Relaxed structures: P-31m CdAs2O6(10-11) on P63/mmc MoTe2(0001)

3 cells of CdAs2O6(10-11) on 8 of MoTe2(0001), with [1-10-1] along [5-4-10]; the film is strained by −2.4% and −4.5% in the plane and +4.3% along its normal. The learned potential PET-MAD placed the film on the substrate, for up to three pairs of terminations. DFT then relaxed up to 6 Å on each side of the interface, with the rest of the substrate held and the rest of the film rigid, and the same atoms of each slab alone.

The interface (36 As, 18 Cd, 32 Mo, 108 O and 64 Te atoms), relaxed in r2SCAN+rVV10:
258
Lattice="-1.7729 9.2123 0 -8.8645 -3.0708 0 0 0 60.48" pbc="T T F"
Te -7.097 -2.047 7.106
Te -8.87 1.024 7.106
Te -5.324 1.024 7.106
Te -1.778 1.024 7.106
Te -7.097 4.094 7.106
Te -3.551 4.094 7.106
Te -5.324 7.165 7.106
Te -1.778 7.165 7.106
Mo -8.871 -1.023 8.895
Mo -5.326 -1.023 8.895
Mo -7.099 2.048 8.895
Mo -3.553 2.048 8.895
Mo -8.871 5.119 8.895
Mo -5.326 5.119 8.895
Mo -1.78 5.119 8.895
Mo -3.553 8.19 8.895
Te -7.098 -2.047 10.689
Te -8.87 1.024 10.689
Te -5.325 1.024 10.689
Te -1.779 1.024 10.689
Te -7.098 4.094 10.689
Te -3.552 4.094 10.689
Te -5.325 7.165 10.689
Te -1.779 7.165 10.689
Te -8.865 -1.024 14.167
Te -5.319 -1.024 14.167
Te -7.092 2.047 14.167
Te -3.546 2.047 14.167
Te -8.865 5.118 14.167
Te -5.319 5.118 14.167
Te -1.773 5.118 14.167
Te -3.546 8.189 14.167
Mo -7.092 -2.047 15.962
Mo -8.865 1.024 15.962
Mo -5.319 1.024 15.962
Mo -1.773 1.024 15.962
Mo -7.092 4.094 15.962
Mo -3.546 4.094 15.962
Mo -5.319 7.165 15.962
Mo -1.773 7.165 15.962
Te -8.865 -1.024 17.758
Te -5.319 -1.024 17.758
Te -7.092 2.047 17.758
Te -3.546 2.047 17.758
Te -8.865 5.118 17.758
Te -5.319 5.118 17.758
Te -1.773 5.118 17.758
Te -3.546 8.189 17.758
Te -7.092 -2.047 21.287
Te -8.865 1.024 21.287
Te -5.319 1.024 21.287
Te -1.773 1.024 21.287
Te -7.092 4.094 21.287
Te -3.546 4.094 21.287
Te -5.319 7.165 21.287
Te -1.773 7.165 21.287
Mo -8.865 -1.024 23.082
Mo -5.319 -1.024 23.082
Mo -7.092 2.047 23.082
Mo -3.546 2.047 23.082
Mo -8.865 5.118 23.082
Mo -5.319 5.118 23.082
Mo -1.773 5.118 23.082
Mo -3.546 8.189 23.082
Te -7.092 -2.047 24.877
Te -8.865 1.024 24.877
Te -5.319 1.024 24.877
Te -1.773 1.024 24.877
Te -7.092 4.094 24.877
Te -3.546 4.094 24.877
Te -5.319 7.165 24.877
Te -1.773 7.165 24.877
Te -8.856 -1.023 28.366
Te -5.311 -1.038 28.382
Te -7.108 2.073 28.381
Te -3.544 2.058 28.367
Te -8.863 5.107 28.419
Te -5.33 5.119 28.421
Te -1.779 5.126 28.407
Te -3.539 8.164 28.4
Mo -5.336 1.03 30.141
Mo -7.1 -2.038 30.18
Mo -8.86 1.015 30.175
Mo -1.765 1.019 30.153
Mo -7.093 4.091 30.227
Mo -3.551 4.09 30.195
Mo -5.316 7.17 30.21
Mo -1.772 7.165 30.222
Te -5.335 -0.984 31.947
Te -3.552 2.007 31.913
Te -8.88 -1.028 31.966
Te -7.088 2.014 31.985
Te -8.863 5.15 31.999
Te -5.304 5.118 32.015
Te -1.758 5.086 31.971
Te -3.542 8.219 31.992
O -7.332 -1.611 34.707
O -5.011 2.496 34.738
O -2.661 6.612 34.735
O -2.352 2.126 34.799
O -8.873 3.154 34.762
O -6.464 7.207 34.809
O -3.009 -0.187 35.422
O -9.492 0.828 35.413
As -3.907 1.44 35.436
O -7.148 4.908 35.422
As -1.552 5.527 35.387
As -8.031 6.536 35.433
Cd -7.339 0.441 35.722
Cd -4.973 4.578 35.678
Cd -2.618 8.64 35.735
O -5.179 0.329 36.11
O -2.814 4.427 36.089
O -9.316 5.455 36.117
As -4.208 -1.214 36.334
As -1.836 2.89 36.328
As -8.368 3.893 36.32
O -0.665 1.556 36.753
O -7.193 2.574 36.753
O -4.805 6.676 36.763
O -3.356 2.068 36.992
O -9.879 3.074 36.967
O -7.498 7.177 36.996
O -3.777 -0.689 38.041
O -7.638 -0.178 38
O -1.411 3.407 38.039
O -5.28 3.926 37.99
O -7.929 4.417 38.029
O -2.905 8.011 38.002
As -9.155 -1.01 38.489
As -6.794 3.089 38.482
As -4.426 7.18 38.491
O -8.263 -2.565 38.815
O -5.905 1.534 38.814
O -3.535 5.625 38.818
Cd -3.766 1.284 39.148
Cd -1.395 5.381 39.138
Cd -7.899 6.391 39.146
O -1.604 1.124 39.315
O -8.098 2.142 39.317
O -5.738 6.243 39.318
As -7.216 0.583 39.619
As -4.856 4.679 39.615
As -2.491 8.777 39.618
O -6.063 -0.747 40.084
O -8.736 -0.237 40.116
O -3.704 3.352 40.084
O -6.372 3.857 40.116
O -10.202 4.378 40.084
O -4.008 7.952 40.116
O -4.189 0.584 41.309
O -1.825 4.679 41.309
O -8.326 5.702 41.309
O -0.356 0.06 41.357
O -6.857 1.083 41.357
O -4.493 5.178 41.357
As -5.708 -0.247 41.812
As -3.344 3.847 41.812
As -9.845 4.871 41.812
O -2.454 2.284 42.118
O -8.955 3.308 42.118
O -6.591 7.402 42.118
Cd -9.171 -0.99 42.365
Cd -6.807 3.104 42.365
Cd -4.443 7.199 42.365
O -7.025 -1.195 42.625
O -4.661 2.9 42.625
O -2.297 6.994 42.625
As -3.772 1.336 42.935
As -1.408 5.431 42.935
As -7.909 6.454 42.935
O -2.625 0 43.391
O -5.292 0.505 43.433
O -9.126 1.024 43.391
O -2.928 4.599 43.433
O -6.762 5.118 43.391
O -9.429 5.622 43.433
O -0.745 1.326 44.626
O -7.246 2.349 44.626
O -4.882 6.444 44.626
O -3.413 1.825 44.674
O -9.914 2.848 44.674
O -7.55 6.943 44.674
As -2.264 0.494 45.129
As -8.765 1.518 45.129
As -6.401 5.612 45.129
O -7.875 -0.045 45.435
O -5.511 4.049 45.435
O -3.147 8.144 45.435
Cd -5.727 -0.249 45.682
Cd -3.363 3.845 45.682
Cd -9.864 4.869 45.682
O -3.581 -0.454 45.942
O -1.217 3.641 45.942
O -7.718 4.664 45.942
As -9.193 -0.993 46.252
As -6.829 3.101 46.252
As -4.465 7.195 46.252
O -8.046 -2.329 46.708
O -1.849 1.246 46.75
O -5.682 1.765 46.708
O -8.349 2.269 46.75
O -3.318 5.86 46.708
O -5.985 6.364 46.75
O -6.166 -1.004 47.943
O -3.802 3.091 47.943
O -1.438 7.185 47.943
O -8.834 -0.505 47.991
O -6.47 3.59 47.991
O -4.106 7.684 47.991
As -7.681 -1.833 48.441
As -5.318 2.261 48.441
As -2.954 6.355 48.441
O -4.43 0.703 48.749
O -2.066 4.797 48.749
O -8.567 5.821 48.749
Cd -2.271 0.539 48.926
Cd -8.772 1.563 48.926
Cd -6.408 5.657 48.926
O -0.134 0.291 49.246
O -6.634 1.315 49.246
O -4.27 5.409 49.246
As -5.743 -0.24 49.575
As -3.379 3.854 49.575
As -9.88 4.878 49.575
O -4.633 -1.586 50.038
O -2.269 2.509 50.038
O -8.77 3.532 50.038
O -7.267 -1.07 50.064
O -4.903 3.024 50.064
O -2.539 7.119 50.064
O -2.688 -0.246 51.088
O -9.189 0.778 51.088
O -6.825 4.872 51.088
O -5.368 0.275 51.306
O -3.004 4.37 51.306
O -9.504 5.393 51.306
As -4.208 -1.059 51.758
As -1.845 3.035 51.758
As -8.345 4.059 51.758
O -0.88 1.491 51.982
O -7.381 2.515 51.982
O -5.017 6.609 51.982
Cd -7.575 -1.661 52.307
Cd -5.211 2.433 52.307
Cd -2.847 6.527 52.307
O -3.061 2.014 52.645
O -9.562 3.037 52.645
O -7.198 7.132 52.645
As -2.155 0.382 52.653
As -8.655 1.406 52.653
As -6.292 5.5 52.653
O -3.703 -0.295 53.293
O -1.339 3.799 53.293
O -7.84 4.823 53.293
O -7.568 0.36 53.376
O -5.204 4.454 53.376
O -2.84 8.549 53.376

The strained slab of P-31m CdAs2O6(10-11) alone (36 As, 18 Cd and 108 O atoms), relaxed in r2SCAN+rVV10:
162
Lattice="-1.7729 9.2123 0 -8.8645 -3.0708 0 0 0 32" pbc="T T F"
O -7.372 -1.616 6.664
O -2.366 2.119 6.748
O -5.008 2.477 6.665
O -8.87 3.151 6.747
O -2.64 6.571 6.665
O -6.503 7.241 6.747
O -3.006 -0.186 7.385
O -9.508 0.833 7.385
As -3.914 1.44 7.388
O -7.144 4.933 7.383
As -1.548 5.533 7.388
As -8.05 6.56 7.388
Cd -7.358 0.408 7.729
Cd -4.994 4.502 7.728
Cd -2.63 8.596 7.728
O -5.188 0.336 8.074
O -2.823 4.43 8.072
O -9.323 5.455 8.071
As -4.221 -1.209 8.279
As -1.859 2.884 8.28
As -8.358 3.91 8.279
O -0.689 1.553 8.72
O -7.192 2.577 8.723
O -4.825 6.672 8.72
O -3.377 2.069 8.952
O -9.875 3.095 8.951
O -7.513 7.189 8.952
O -3.794 -0.682 9.997
O -7.656 -0.183 9.974
O -1.431 3.411 9.998
O -5.291 3.912 9.973
O -7.931 4.433 9.998
O -2.93 8.006 9.973
As -9.187 -1.006 10.457
As -6.82 3.088 10.457
As -4.46 7.183 10.457
O -8.291 -2.558 10.789
O -5.927 1.536 10.789
O -3.563 5.631 10.789
Cd -3.791 1.285 11.112
Cd -1.427 5.379 11.111
Cd -7.928 6.402 11.112
O -1.632 1.128 11.287
O -8.132 2.152 11.285
O -5.769 6.245 11.287
As -7.246 0.591 11.592
As -4.882 4.685 11.592
As -2.519 8.78 11.592
O -6.097 -0.74 12.054
O -8.763 -0.236 12.087
O -3.732 3.355 12.054
O -6.399 3.858 12.087
O -10.235 4.378 12.055
O -4.035 7.953 12.087
O -0.383 0.061 13.328
O -4.216 0.585 13.28
O -6.884 1.084 13.328
O -1.852 4.68 13.28
O -4.52 5.179 13.328
O -8.352 5.703 13.28
As -5.735 -0.246 13.783
As -3.371 3.848 13.783
As -9.871 4.872 13.783
O -2.481 2.285 14.089
O -8.981 3.309 14.089
O -6.618 7.403 14.089
Cd -9.198 -0.989 14.336
Cd -6.834 3.105 14.336
Cd -4.47 7.199 14.336
O -7.051 -1.194 14.596
O -4.687 2.9 14.596
O -2.324 6.995 14.596
As -3.799 1.337 14.906
As -1.435 5.431 14.906
As -7.935 6.455 14.906
O -2.652 0.001 15.362
O -5.319 0.505 15.404
O -9.153 1.025 15.362
O -2.955 4.6 15.404
O -6.789 5.119 15.362
O -9.456 5.623 15.404
O -0.772 1.327 16.597
O -3.44 1.826 16.645
O -7.273 2.35 16.597
O -9.941 2.849 16.645
O -4.909 6.445 16.597
O -7.577 6.944 16.645
As -2.291 0.495 17.1
As -8.792 1.519 17.1
As -6.428 5.613 17.1
O -7.902 -0.044 17.406
O -5.538 4.05 17.406
O -3.174 8.145 17.406
Cd -5.754 -0.248 17.653
Cd -3.39 3.846 17.653
Cd -9.891 4.87 17.653
O -3.608 -0.453 17.913
O -1.244 3.642 17.913
O -7.744 4.665 17.913
As -9.219 -0.992 18.223
As -6.855 3.102 18.223
As -4.492 7.196 18.223
O -8.073 -2.328 18.679
O -1.875 1.247 18.721
O -5.709 1.766 18.679
O -8.376 2.27 18.721
O -3.345 5.861 18.679
O -6.012 6.365 18.721
O -6.193 -1.003 19.914
O -3.829 3.092 19.914
O -1.465 7.186 19.914
O -8.861 -0.504 19.962
O -6.497 3.591 19.962
O -4.133 7.685 19.962
As -7.708 -1.832 20.412
As -5.344 2.262 20.412
As -2.981 6.356 20.412
O -4.457 0.704 20.72
O -2.093 4.798 20.72
O -8.593 5.822 20.72
Cd -2.298 0.54 20.897
Cd -8.798 1.564 20.897
Cd -6.435 5.658 20.897
O -0.16 0.292 21.217
O -6.661 1.316 21.217
O -4.297 5.41 21.217
As -5.77 -0.239 21.546
As -3.406 3.855 21.546
As -9.906 4.879 21.546
O -4.66 -1.585 22.009
O -7.294 -1.069 22.035
O -2.296 2.51 22.009
O -4.93 3.025 22.035
O -8.796 3.533 22.009
O -2.566 7.12 22.035
O -2.715 -0.245 23.059
O -9.216 0.779 23.059
O -6.852 4.873 23.059
O -5.394 0.276 23.277
O -3.031 4.371 23.277
O -9.531 5.394 23.277
As -4.235 -1.058 23.729
As -1.871 3.036 23.729
As -8.372 4.06 23.729
O -0.907 1.492 23.953
O -7.408 2.515 23.953
O -5.044 6.61 23.953
Cd -7.601 -1.66 24.279
Cd -5.237 2.434 24.279
Cd -2.874 6.528 24.279
As -2.182 0.383 24.624
As -8.682 1.407 24.624
O -3.088 2.014 24.616
O -9.589 3.038 24.616
As -6.318 5.501 24.624
O -7.225 7.132 24.616
O -3.73 -0.294 25.264
O -7.595 0.361 25.347
O -1.366 3.8 25.264
O -5.231 4.455 25.347
O -7.867 4.824 25.264
O -2.867 8.55 25.347
